Relaxed structures: Cmcm Pd3Te2(010) on P4/nmm SrTiN2(001)

1 cell of Pd3Te2(010) on 2 of SrTiN2(001), with [100] along [100]; the film is strained by +0.1% and −2.7% in the plane and +1.6% along its normal. The learned potential PET-MAD placed the film on the substrate, for up to three pairs of terminations. DFT then relaxed up to 6 Å on each side of the interface, with the rest of the substrate held and the rest of the film rigid, and the same atoms of each slab alone.

The interface (24 N, 12 Pd, 12 Sr, 8 Te and 12 Ti atoms), relaxed in r2SCAN+rVV10:
68
Lattice="3.877 0 0 0 7.7541 0 0 0 48" pbc="T T F"
Sr 0.007 1.942 7.113
Sr 0.007 5.819 7.113
N 1.942 0 7.27
N 1.942 3.877 7.27
Ti 1.94 0.003 9.085
Ti 1.94 3.88 9.085
N 3.875 0.002 9.745
N 1.935 1.941 9.747
N 3.875 3.879 9.745
N 1.935 5.818 9.747
Ti 0 1.94 10.403
Ti 0 5.817 10.403
N 0 1.939 12.231
N 0 5.816 12.231
Sr 1.939 0 12.338
Sr 1.939 3.877 12.338
Sr 0 1.939 14.828
Sr 0 5.816 14.828
N 1.939 0 14.934
N 1.939 3.877 14.934
Ti 1.939 0 16.762
Ti 1.939 3.877 16.762
N 0 0 17.429
N 1.939 1.939 17.429
N 0 3.877 17.429
N 1.939 5.816 17.429
Ti 0 1.939 18.095
Ti 0 5.816 18.095
N 0 1.939 19.923
N 0 5.816 19.923
Sr 1.939 0 20.03
Sr 1.939 3.877 20.03
Sr 0 1.939 22.52
Sr 0 5.816 22.52
N 1.939 0 22.626
N 1.939 3.877 22.626
Ti 1.938 3.878 24.446
Ti 1.938 0.001 24.452
N 0 0.001 25.08
N 1.938 1.942 25.106
N 0 3.878 25.133
N 1.938 5.814 25.106
Ti 0 1.918 25.782
Ti 0 5.839 25.781
N 3.877 1.937 27.595
Sr 1.939 3.879 27.612
N 3.877 5.822 27.595
Sr 1.937 0.003 27.954
Pd 0.002 2.432 29.739
Pd 0.002 5.331 29.739
Te 3.871 0.005 30.867
Te 1.939 3.882 31.006
Pd 1.931 1.432 32.094
Pd 1.931 6.332 32.094
Pd 1.94 3.883 33.724
Te 0.001 1.941 34.203
Te 3.875 5.824 34.203
Pd 1.939 0.006 34.649
Pd 1.94 2.463 36.24
Pd 1.932 5.304 36.239
Te 1.934 0.005 37.337
Te 3.876 3.884 37.464
Pd 3.87 1.451 38.579
Pd 3.874 6.316 38.584
Pd 0.003 3.884 40.112
Te 1.943 1.939 40.699
Te 1.941 5.828 40.71
Pd 0.003 0.007 40.899

The strained slab of Cmcm Pd3Te2(010) alone (12 Pd and 8 Te atoms), relaxed in r2SCAN+rVV10:
20
Lattice="3.877 0 0 0 7.7541 0 0 0 24" pbc="T T F"
Pd 3.874 2.484 6.579
Pd 3.874 5.29 6.576
Te 3.868 0.01 7.241
Te 1.936 3.888 7.5
Pd 1.93 1.412 8.621
Pd 1.93 6.363 8.621
Pd 1.937 3.887 10.21
Te 3.874 1.938 10.659
Te 3.873 5.836 10.66
Pd 1.936 0.01 11.149
Pd 1.933 2.466 12.727
Pd 1.925 5.306 12.726
Te 1.927 0.008 13.823
Te 3.869 3.886 13.951
Pd 3.863 1.454 15.066
Pd 3.868 6.319 15.071
Pd 3.874 3.887 16.599
Te 1.937 1.942 17.185
Te 1.934 5.83 17.197
Pd 3.873 0.01 17.385

The interface (24 N, 12 Pd, 12 Sr, 8 Te and 12 Ti atoms), relaxed in r2SCAN+rVV10:
68
Lattice="3.877 0 0 0 7.7541 0 0 0 48" pbc="T T F"
Sr 0.007 1.942 6.889
Sr 0.007 5.819 6.889
N 1.942 0 7.046
N 1.942 3.877 7.046
Ti 1.94 0.003 8.861
Ti 1.94 3.88 8.861
N 3.875 0.002 9.521
N 1.935 1.941 9.523
N 3.875 3.879 9.521
N 1.935 5.818 9.523
Ti 0 1.94 10.179
Ti 0 5.817 10.179
N 0 1.939 12.007
N 0 5.816 12.007
Sr 1.939 0 12.114
Sr 1.939 3.877 12.114
Sr 0 1.939 14.604
Sr 0 5.816 14.604
N 1.939 0 14.71
N 1.939 3.877 14.71
Ti 1.939 0 16.539
Ti 1.939 3.877 16.539
N 0 0 17.205
N 1.939 1.939 17.205
N 0 3.877 17.205
N 1.939 5.816 17.205
Ti 0 1.939 17.871
Ti 0 5.816 17.871
N 0 1.939 19.7
N 0 5.816 19.7
Sr 1.939 0 19.806
Sr 1.939 3.877 19.806
Sr 0 1.939 22.296
Sr 0 5.816 22.296
N 1.939 0 22.403
N 1.939 3.877 22.403
Ti 1.939 3.885 24.225
Ti 1.939 7.741 24.226
N 1.94 1.936 24.828
N 0.001 3.9 24.894
N 0.001 7.724 24.882
N 1.94 5.812 24.952
Ti 0.001 1.93 25.504
Ti 0.002 5.816 25.612
N 0.002 1.924 27.286
Sr 1.94 0.066 27.528
Sr 1.94 3.812 27.47
N 0.004 5.806 27.459
Pd 0.009 5.724 29.65
Te 1.957 3.759 30.651
Te 1.956 7.585 30.715
Pd 0.017 1.792 31.006
Pd 0.019 4.317 32.474
Pd 0.019 7.079 32.583
Te 0.017 1.811 33.709
Te 1.957 5.629 33.861
Pd 1.955 0.357 34.94
Pd 1.955 3.16 34.979
Pd 1.959 5.636 36.544
Te 0.02 3.711 37.034
Te 0.02 7.558 37.036
Pd 1.959 1.759 37.478
Pd 1.953 4.25 39.052
Pd 1.951 7.023 39.055
Te 1.96 1.759 40.156
Te 0.011 5.636 40.465
Pd 0.023 0.367 41.069
Pd 0.024 3.152 41.067

The strained slab of Cmcm Pd3Te2(010) alone (12 Pd and 8 Te atoms), relaxed in r2SCAN+rVV10:
20
Lattice="3.877 0 0 0 7.7541 0 0 0 24" pbc="T T F"
Te 2.371 3.629 6.643
Te 2.369 7.528 6.644
Pd 0.491 5.578 6.659
Pd 0.47 1.702 7.328
Pd 3.719 4.117 8.934
Pd 3.721 7.04 8.933
Te 0.101 1.702 9.997
Te 1.821 5.58 10.137
Pd 2.015 0.297 11.255
Pd 2.013 3.108 11.255
Pd 1.968 5.581 12.822
Te 0.029 3.657 13.311
Te 0.029 7.503 13.314
Pd 1.968 1.704 13.756
Pd 1.961 4.196 15.33
Pd 1.96 6.968 15.333
Te 1.969 1.704 16.433
Te 0.02 5.582 16.743
Pd 0.032 0.312 17.347
Pd 0.033 3.097 17.344

The interface (24 N, 12 Pd, 12 Sr, 8 Te and 12 Ti atoms), relaxed in r2SCAN+rVV10:
68
Lattice="3.877 0 0 0 7.7541 0 0 0 50.4" pbc="T T F"
Sr 0.007 1.942 6.88
Sr 0.007 5.819 6.88
N 1.942 0 7.037
N 1.942 3.877 7.037
Ti 1.94 0.003 8.852
Ti 1.94 3.88 8.852
N 3.875 0.002 9.512
N 1.935 1.941 9.514
N 3.875 3.879 9.512
N 1.935 5.818 9.514
Ti 0 1.94 10.17
Ti 0 5.817 10.17
N 0 1.939 11.998
N 0 5.816 11.998
Sr 1.939 0 12.105
Sr 1.939 3.877 12.105
Sr 0 1.939 14.595
Sr 0 5.816 14.595
N 1.939 0 14.701
N 1.939 3.877 14.701
Ti 1.939 0 16.529
Ti 1.939 3.877 16.529
N 0 0 17.196
N 1.939 1.939 17.196
N 0 3.877 17.196
N 1.939 5.816 17.196
Ti 0 1.939 17.862
Ti 0 5.816 17.862
N 0 1.939 19.69
N 0 5.816 19.69
Sr 1.939 0 19.797
Sr 1.939 3.877 19.797
Sr 0 1.939 22.287
Sr 0 5.816 22.287
N 1.939 0 22.393
N 1.939 3.877 22.393
Ti 1.939 0.002 24.224
Ti 1.939 3.875 24.224
N 1.938 5.815 24.846
N 0 0.002 24.857
N 1.939 1.938 24.866
N 0 3.874 24.858
Ti 0 1.938 25.548
Ti 0 5.815 25.529
N 3.876 5.816 27.323
N 0 1.938 27.351
Sr 1.939 3.874 27.628
Sr 1.94 7.752 27.631
Te 1.91 5.807 30.46
Pd 3.848 4.426 31.791
Pd 3.848 7.185 31.792
Pd 3.861 1.928 33.347
Te 1.917 0.041 33.614
Te 1.917 3.814 33.613
Pd 3.868 5.804 34.292
Pd 3.81 0.523 35.889
Pd 3.811 3.33 35.889
Te 3.812 5.804 36.914
Te 1.873 1.927 37.111
Pd 1.875 4.389 38.138
Pd 1.873 7.218 38.138
Pd 1.855 1.928 39.716
Te 3.797 3.923 40.398
Te 3.797 7.682 40.398
Pd 1.857 5.803 40.63
Pd 1.86 0.563 42.167
Pd 1.86 3.297 42.169
Te 3.8 1.927 43.534

The strained slab of Cmcm Pd3Te2(010) alone (12 Pd and 8 Te atoms), relaxed in r2SCAN+rVV10:
20
Lattice="3.877 0 0 0 7.7541 0 0 0 26.88" pbc="T T F"
Te 1.879 5.801 6.877
Pd 3.817 4.427 8.235
Pd 3.817 7.176 8.235
Pd 3.814 1.924 9.786
Te 1.877 0.037 10.028
Te 1.876 3.813 10.028
Pd 3.811 5.803 10.726
Pd 3.822 0.519 12.329
Pd 3.823 3.33 12.328
Te 3.82 5.802 13.345
Te 1.881 1.925 13.542
Pd 1.883 4.387 14.569
Pd 1.882 7.217 14.568
Pd 1.864 1.926 16.146
Te 3.806 3.921 16.828
Te 3.806 7.68 16.829
Pd 1.865 5.801 17.06
Pd 1.869 0.561 18.598
Pd 1.869 3.295 18.6
Te 3.809 1.925 19.965
